Relaxed surfaces of CoSn2 (I4/mcm)

Miller indices refer to the conventional cell with roughly a = 6.4 Å, c = 5.5 Å. A slab's termination, or an adsorbate's site, needn't be the most stable one. Unless it was free, the lattice is the bulk crystal's, which may come from another functional.

A (001) slab (8 Co and 16 Sn atoms), relaxed in r2SCAN:
24
Lattice="6.3201 0 0 0 6.3201 0 0 0 25.1838" pbc="T T F"
Co 0 0 7.859
Sn 2.163 1.17 8.377
Sn 5.15 2.163 8.377
Sn 1.17 4.158 8.377
Sn 4.158 5.15 8.377
Co 3.16 3.16 9.899
Co 0 0 10.13
Sn 4.157 1.059 11.169
Sn 1.059 2.164 11.169
Sn 5.261 4.157 11.169
Sn 2.164 5.261 11.169
Co 0 0 12.553
Co 3.16 3.16 12.632
Sn 2.101 0.996 14.015
Sn 5.324 2.101 14.015
Sn 0.996 4.219 14.015
Sn 4.219 5.324 14.015
Co 3.16 3.16 15.054
Co 0 0 15.286
Sn 4.331 0.997 16.808
Sn 0.997 1.989 16.808
Sn 5.323 4.331 16.808
Sn 1.989 5.323 16.808
Co 3.16 3.16 17.325

A (201) slab (16 Co and 32 Sn atoms), relaxed in r2SCAN:
48
Lattice="6.3201 0 0 0 12.603 0 0 0 24.309" pbc="T T F"
Sn 1.358 1.887 6.861
Sn 1.801 8.189 6.861
Sn 1.981 4.843 7.607
Sn 1.179 11.144 7.607
Co 3.08 0.206 7.656
Co 0.08 6.508 7.656
Sn 4.983 4.498 8.329
Sn 4.497 10.8 8.329
Sn 5.267 1.257 8.56
Sn 4.213 7.558 8.56
Co 3.077 2.806 8.782
Co 0.083 9.108 8.782
Sn 2.011 0.609 9.918
Sn 1.149 6.911 9.918
Co 3.14 5.219 10.244
Co 0.02 11.521 10.245
Sn 0.988 3.453 10.254
Sn 2.172 9.755 10.254
Sn 4.185 2.893 11.157
Sn 5.295 9.195 11.157
Co 6.304 1.232 11.495
Co 3.176 7.534 11.494
Sn 5.275 5.848 11.613
Sn 4.206 12.149 11.613
Sn 2.114 5.171 12.696
Sn 1.046 11.472 12.696
Co 0.016 3.485 12.814
Co 3.144 9.786 12.815
Sn 2.135 1.824 13.152
Sn 1.025 8.125 13.152
Sn 5.332 1.264 14.055
Co 6.3 5.799 14.064
Sn 4.148 7.565 14.055
Co 3.18 12.101 14.065
Sn 4.309 4.108 14.391
Sn 5.171 10.409 14.391
Co 3.243 1.911 15.527
Co 6.237 8.212 15.527
Sn 1.053 3.46 15.749
Sn 2.107 9.762 15.749
Sn 1.337 0.218 15.98
Sn 1.823 6.52 15.98
Co 3.24 4.511 16.653
Sn 5.141 6.176 16.702
Co 6.24 10.812 16.653
Sn 4.339 12.477 16.702
Sn 4.962 2.83 17.448
Sn 4.519 9.131 17.448

A (102) slab (20 Co and 40 Sn atoms), relaxed in r2SCAN:
60
Lattice="6.3201 0 0 0 13.7659 0 0 0 26.3801" pbc="T T F"
Sn 1.033 4.243 7.204
Sn 5.287 11.126 7.204
Sn 5.062 2.102 7.759
Sn 1.258 8.985 7.759
Co 0.165 6.676 8.095
Co 6.155 13.559 8.095
Sn 1.956 1.198 8.2
Sn 4.365 8.081 8.2
Co 3.048 3.448 8.886
Co 3.273 10.331 8.886
Sn 2.358 6.006 9.179
Sn 3.962 12.889 9.179
Sn 5.169 4.9 9.411
Sn 1.151 11.783 9.411
Co 6.265 0.666 10.241
Co 0.055 7.549 10.241
Sn 1.016 3.158 10.441
Sn 5.304 10.041 10.441
Sn 4.113 2.12 10.846
Sn 2.207 9.003 10.846
Co 3.169 4.565 11.414
Co 3.151 11.448 11.414
Sn 2.123 0.1 11.697
Sn 4.197 6.983 11.697
Sn 1.079 5.988 12.145
Sn 5.241 12.871 12.145
Co 6.301 1.58 12.479
Co 0.019 8.463 12.479
Sn 5.264 4.112 12.972
Sn 1.056 10.995 12.972
Sn 2.104 3.108 13.409
Sn 4.216 9.991 13.409
Co 3.141 5.64 13.902
Co 3.179 12.523 13.902
Sn 4.239 1.231 14.235
Sn 2.081 8.114 14.235
Sn 1.037 0.237 14.684
Sn 5.283 7.12 14.684
Co 0.009 2.655 14.966
Co 6.311 9.538 14.966
Sn 0.953 5.1 15.535
Sn 5.367 11.983 15.535
Sn 4.176 4.061 15.94
Sn 2.144 10.944 15.94
Co 3.105 6.554 16.14
Co 3.215 13.437 16.14
Sn 2.009 2.32 16.97
Sn 4.311 9.203 16.97
Sn 5.519 1.214 17.202
Sn 0.802 8.097 17.202
Co 6.208 3.771 17.495
Co 0.112 10.654 17.495
Sn 5.116 6.021 18.181
Sn 1.205 12.904 18.181
Co 3.325 0.544 18.286
Co 2.995 7.427 18.286
Sn 1.902 5.117 18.622
Sn 4.418 12 18.622
Sn 4.193 2.977 19.177
Sn 2.127 9.86 19.177

A (111) slab (24 Co and 48 Sn atoms, net moment 0.9 μB), relaxed in r2SCAN:
72
Lattice="8.3467 0 0 1.2246 15.0978 0 0 0 24.6486" pbc="T T F"
Sn 7.245 0.879 6.899
Sn 1.063 4.321 6.97
Sn 5.506 4.43 7.636
Sn 1.872 11.985 7.835
Sn 7.485 13.387 7.785
Sn 3.038 6.234 7.917
Co 1.814 14.55 8.338
Co 3.145 3.488 8.405
Co 5.452 6.954 8.389
Co 7.93 10.946 8.424
Sn 6.033 9.36 8.466
Sn 4.857 1.41 8.72
Sn 8.005 6.365 8.696
Sn 4.426 13.857 8.796
Sn 1.254 8.901 8.857
Sn 1.505 1.701 9.058
Co 7.392 0.572 9.697
Co 3.873 8.142 9.692
Co 6.209 11.901 9.706
Sn 7.262 3.279 9.848
Co 1.394 4.412 9.826
Sn 3.761 10.826 9.85
Sn 5.622 6.149 10.736
Sn 1.964 13.678 10.731
Sn 4.048 3.689 10.762
Sn 8.745 11.183 10.754
Sn 6.917 14.108 11.025
Sn 2.29 6.561 11.088
Co 5.693 1.699 11.406
Co 8.152 5.423 11.379
Co 2.185 9.229 11.429
Co 4.452 13.026 11.436
Sn 3.131 0.684 11.643
Sn 8.038 8.192 11.774
Sn 8.148 1.069 12.285
Sn 4.667 8.577 12.321
Sn 6.129 11.036 12.328
Sn 1.423 3.446 12.363
Sn 2.758 11.421 12.875
Sn 6.44 3.831 13.005
Co 3.878 2.816 13.243
Co 6.344 6.587 13.213
Co 8.611 10.384 13.22
Co 2.644 14.19 13.27
Sn 3.879 5.505 13.624
Sn 8.505 13.052 13.561
Sn 5.524 0.826 13.886
Sn 0.485 5.935 13.918
Sn 2.051 8.429 13.894
Sn 5.174 13.464 13.913
Co 8.177 0.103 14.823
Sn 2.309 1.236 14.8
Sn 7.035 8.787 14.799
Co 4.587 7.712 14.942
Co 2.179 3.943 14.952
Co 6.923 11.471 14.956
Sn 8.066 2.814 15.59
Sn 1.195 10.711 15.791
Sn 4.714 3.105 15.928
Sn 6.37 5.756 15.853
Sn 2.791 13.248 15.953
Co 6.426 1.027 16.243
Co 2.865 8.667 16.225
Sn 4.763 10.253 16.182
Co 0.636 5.063 16.311
Co 5.344 12.659 16.26
Sn 7.757 13.379 16.732
Sn 8.924 7.627 16.814
Sn 3.311 6.225 16.864
Sn 4.065 0.085 17.012
Sn 0.162 0.194 17.679
Sn 2.327 3.636 17.75

A (210) slab (16 Co and 32 Sn atoms), relaxed in r2SCAN:
48
Lattice="5.4519 0 0 0 14.1322 0 0 0 25.117" pbc="T T F"
Sn 0 11.069 7.186
Sn 0 3.654 7.391
Sn 0 8.221 7.456
Co 1.307 5.873 7.841
Co 4.145 5.873 7.841
Sn 0 14.076 7.991
Sn 2.726 1.198 8.375
Sn 2.726 7.835 8.806
Sn 2.726 12.096 8.955
Sn 2.726 4.137 9.156
Co 1.332 9.933 9.236
Co 4.12 9.933 9.236
Sn 0 5.658 10.089
Sn 0 2.286 10.187
Co 1.375 14.068 10.396
Co 4.076 14.068 10.396
Sn 0 11.809 10.474
Sn 0 8.491 10.944
Sn 2.726 9.919 11.468
Sn 2.726 1.826 11.685
Sn 2.726 6.598 11.735
Co 1.411 4.172 11.756
Co 4.041 4.172 11.756
Sn 2.726 12.715 12.359
Sn 0 0.003 12.758
Sn 0 6.12 13.379
Co 1.315 8.547 13.36
Co 4.137 8.547 13.36
Sn 0 10.893 13.433
Sn 0 2.801 13.648
Sn 2.726 4.228 14.173
Sn 2.726 0.91 14.641
Co 1.35 12.784 14.72
Co 4.102 12.784 14.72
Sn 2.726 10.433 14.931
Sn 2.726 7.06 15.027
Co 1.394 2.785 15.881
Co 4.058 2.785 15.881
Sn 0 8.58 15.959
Sn 0 0.622 16.158
Sn 0 4.884 16.311
Sn 0 11.519 16.743
Sn 2.726 12.776 17.125
Co 1.42 6.846 17.274
Co 4.032 6.846 17.274
Sn 2.726 4.498 17.663
Sn 2.726 9.065 17.725
Sn 2.726 1.65 17.928

A (102) slab (20 Co and 40 Sn atoms, net moment 2.4 μB), relaxed in r2SCAN:
60
Lattice="6.3201 0 0 0 13.7659 0 0 0 26.7952" pbc="T T F"
Sn 1.777 2.494 7.458
Sn 4.586 8.948 7.482
Sn 1.452 8.483 7.693
Co 3.068 0.41 7.824
Sn 5.192 1.671 7.825
Sn 0.901 13.065 8.347
Co 0.009 3.876 8.59
Sn 5.155 6.163 8.585
Co 6.276 10.701 8.731
Sn 4.145 12.123 8.858
Sn 1.965 5.438 9.113
Co 3.171 7.693 9.689
Co 3.157 1.127 9.972
Sn 4.193 3.551 10.038
Sn 2.207 10.226 9.986
Sn 0.994 2.497 10.514
Sn 5.234 9.173 10.487
Co 6.314 11.738 10.798
Co 0.009 4.939 11.014
Sn 5.329 0.422 11.191
Sn 1.051 7.372 11.308
Sn 2.085 13.199 11.62
Sn 4.241 6.379 11.733
Co 3.158 8.874 12.133
Co 3.167 2.022 12.27
Sn 4.204 11.304 12.53
Sn 2.072 4.554 12.602
Sn 5.326 3.536 12.998
Sn 1.083 10.323 12.964
Co 0.014 12.771 13.259
Co 6.307 5.988 13.536
Sn 0.995 1.457 13.797
Sn 5.237 8.435 13.831
Sn 4.249 0.438 14.193
Sn 2.116 7.455 14.266
Co 3.153 2.97 14.525
Co 3.163 9.885 14.662
Sn 2.079 12.379 15.062
Sn 4.235 5.56 15.175
Sn 5.27 11.386 15.487
Sn 0.991 4.571 15.605
Co 6.311 0.053 15.782
Co 0.006 7.02 15.997
Sn 5.326 2.495 16.281
Sn 1.086 9.586 16.308
Sn 2.127 1.442 16.757
Co 3.163 3.866 16.823
Sn 4.113 8.533 16.81
Co 3.149 11.065 17.106
Sn 4.356 13.32 17.683
Sn 2.175 6.636 17.937
Co 0.044 8.058 18.065
Co 6.311 1.116 18.205
Sn 1.165 12.595 18.21
Sn 5.419 5.693 18.448
Sn 1.129 3.322 18.97
Co 3.252 4.583 18.972
Sn 4.868 10.275 19.102
Sn 4.544 2.498 19.337
Sn 1.734 9.81 19.313
